Relaxed structures: Pbca ZnSb(100) on P-43m Cu3NbS4(100)

1 cell of ZnSb(100) on 2 of Cu3NbS4(100), with [001] along [011]; the film is strained by +0.2% and −4.9% in the plane and +2.2% along its normal. The learned potential PET-MAD placed the film on the substrate, for up to three pairs of terminations. DFT then relaxed up to 6 Å on each side of the interface, with the rest of the substrate held and the rest of the film rigid, and the same atoms of each slab alone.

The interface (24 Cu, 8 Nb, 32 S, 32 Sb and 32 Zn atoms), relaxed in r2SCAN+rVV10:
128
Lattice="5.4478 5.4478 0 -5.4478 5.4478 0 0 0 60.48" pbc="T T F"
Cu 2.723 2.729 6.685
S 1.376 1.378 7.845
S -1.334 4.114 7.848
S 1.337 6.786 7.846
S -1.372 9.522 7.843
Nb -2.721 2.725 9.028
Nb 2.727 2.726 9.213
Cu 0 2.785 9.176
Cu -2.665 5.447 9.175
Cu 2.659 5.452 9.176
Cu 0.005 8.108 9.179
S 4.041 6.854 10.428
S 1.407 9.488 10.429
S 1.392 4.055 10.533
S -1.394 6.839 10.534
Cu -2.723 2.725 11.825
Cu 2.723 2.725 11.898
S 1.389 1.389 13.25
S -1.389 4.059 13.25
S 4.058 4.059 13.25
S 1.389 6.837 13.25
Nb -2.724 2.724 14.585
Cu 0 2.724 14.585
Nb 2.724 2.724 14.585
Cu -2.724 5.448 14.585
Cu 2.724 5.448 14.585
Cu 0 8.172 14.585
S -1.389 1.389 15.92
S -4.059 4.059 15.92
S 1.389 4.059 15.92
S -1.389 6.837 15.92
Cu -2.724 2.724 17.309
Cu 2.724 2.724 17.309
S 1.389 1.389 18.698
S -1.389 4.059 18.698
S 4.058 4.059 18.698
S 1.389 6.837 18.698
Nb -2.724 2.724 20.033
Cu 0 2.724 20.033
Nb 2.724 2.724 20.033
Cu -2.724 5.448 20.033
Cu 2.724 5.448 20.033
Cu 0 8.172 20.033
S -1.389 1.389 21.367
S -4.059 4.059 21.367
S 1.389 4.059 21.367
S -1.389 6.837 21.367
Cu -2.716 2.716 22.721
Cu 2.704 2.728 22.788
S -1.389 4.056 24.075
S 1.436 6.783 24.07
S 1.342 1.44 24.162
S -1.409 9.473 24.173
Cu -2.758 5.428 25.341
Cu -0.008 8.043 25.358
Nb 2.736 8.153 25.403
Cu 0 2.83 25.49
Cu 2.709 5.432 25.489
Nb -2.735 8.153 25.561
S -1.354 6.687 26.659
S 1.345 9.449 26.698
S -1.396 1.419 26.829
S 1.381 4.103 26.82
Cu 2.51 7.953 28.093
Sb -3.68 6.413 29.238
Sb 0.458 7.343 29.375
Zn 1.86 3.162 30.531
Zn 2.924 7.378 30.492
Zn -2.112 5.127 30.891
Zn -0.506 9.04 31.087
Sb -0.304 0.745 31.205
Sb 0.549 5.275 31.301
Sb -3.122 3.449 32.736
Sb -2.195 7.943 32.815
Zn 0.688 2.087 33.354
Zn 1.934 6.359 33.39
Zn -4.927 5 33.836
Zn -0.612 6.137 33.856
Sb -1.016 3.672 34.565
Sb 3.507 4.631 34.587
Sb -3.763 6.411 35.875
Sb 0.763 7.325 35.873
Zn -2.185 2.26 36.546
Zn 2.073 3.458 36.548
Zn -2.002 4.831 37.019
Zn -0.81 9.081 37.018
Sb -0.426 0.679 37.695
Sb 0.497 5.211 37.696
Sb -3.151 3.406 39.036
Sb -2.222 7.939 39.038
Zn 0.726 2.106 39.71
Zn 1.912 6.358 39.711
Zn -4.905 4.985 40.189
Zn -0.651 6.179 40.184
Sb -1.038 3.684 40.856
Sb 3.489 4.605 40.861
Sb -3.763 6.411 42.204
Sb 0.763 7.325 42.202
Zn -2.185 2.26 42.875
Zn 2.073 3.458 42.877
Zn -2.002 4.831 43.349
Zn -0.81 9.081 43.347
Sb -0.426 0.679 44.024
Sb 0.497 5.211 44.025
Sb -3.151 3.406 45.365
Sb -2.222 7.939 45.367
Zn 0.726 2.106 46.039
Zn 1.912 6.358 46.04
Zn -4.905 4.985 46.518
Zn -0.651 6.179 46.514
Sb -1.038 3.684 47.185
Sb 3.489 4.605 47.191
Sb -3.763 6.411 48.533
Sb 0.763 7.325 48.532
Zn -2.21 2.271 49.218
Zn 2.077 3.438 49.224
Zn -2.026 4.819 49.691
Zn -0.823 9.067 49.694
Sb -0.419 0.731 50.341
Sb 0.531 5.223 50.34
Sb -3.068 3.39 51.823
Sb -2.258 8.028 51.825
Zn 2.248 6.219 52.149
Zn 0.567 2.451 52.158
Zn -1.066 5.802 52.473
Zn 0.153 10.021 52.467
Sb -1.049 3.628 53.826
Sb 3.429 4.608 53.82

The strained slab of Pbca ZnSb(100) alone (32 Sb and 32 Zn atoms), relaxed in r2SCAN+rVV10:
64
Lattice="5.4478 5.4478 0 -5.4478 5.4478 0 0 0 38.4" pbc="T T F"
Sb -3.748 6.375 6.924
Sb 0.753 7.322 6.925
Zn 1.718 3.084 8.299
Zn 2.91 7.336 8.3
Zn -2.186 5.139 8.601
Zn -0.482 8.884 8.603
Sb -0.338 0.627 8.896
Sb 0.454 5.283 8.896
Sb -3.127 3.442 10.454
Sb -2.179 7.94 10.454
Zn 0.698 2.049 10.998
Zn 1.876 6.319 10.999
Zn -4.953 4.977 11.52
Zn -0.644 6.112 11.517
Sb -0.996 3.64 12.232
Sb 3.47 4.624 12.231
Sb -3.765 6.386 13.526
Sb 0.762 7.301 13.525
Zn -2.187 2.236 14.197
Zn 2.071 3.434 14.2
Zn -2.003 4.807 14.671
Zn -0.812 9.057 14.67
Sb -0.428 0.655 15.347
Sb 0.495 5.187 15.347
Sb -3.152 3.381 16.687
Sb -2.224 7.915 16.69
Zn 0.724 2.082 17.361
Zn 1.91 6.333 17.363
Zn -4.907 4.96 17.841
Zn -0.652 6.155 17.836
Sb -1.04 3.659 18.507
Sb 3.487 4.581 18.513
Sb -3.765 6.386 19.855
Sb 0.762 7.301 19.854
Zn -2.187 2.236 20.527
Zn 2.071 3.434 20.529
Zn -2.003 4.807 21
Zn -0.812 9.057 20.999
Sb -0.428 0.655 21.676
Sb 0.495 5.187 21.677
Sb -3.152 3.381 23.016
Sb -2.224 7.915 23.019
Zn 0.724 2.082 23.69
Zn 1.91 6.333 23.692
Zn -4.907 4.96 24.17
Zn -0.652 6.155 24.165
Sb -1.04 3.659 24.837
Sb 3.487 4.581 24.842
Sb -3.765 6.386 26.185
Sb 0.762 7.301 26.183
Zn -2.212 2.247 26.869
Zn 2.075 3.413 26.876
Zn -2.028 4.795 27.343
Zn -0.825 9.043 27.346
Sb -0.421 0.707 27.992
Sb 0.529 5.198 27.992
Sb -3.07 3.365 29.474
Sb -2.26 8.003 29.477
Zn 0.565 2.426 29.809
Zn 2.247 6.194 29.8
Zn -1.068 5.778 30.125
Zn 0.151 9.996 30.118
Sb -1.051 3.603 31.478
Sb 3.427 4.584 31.472
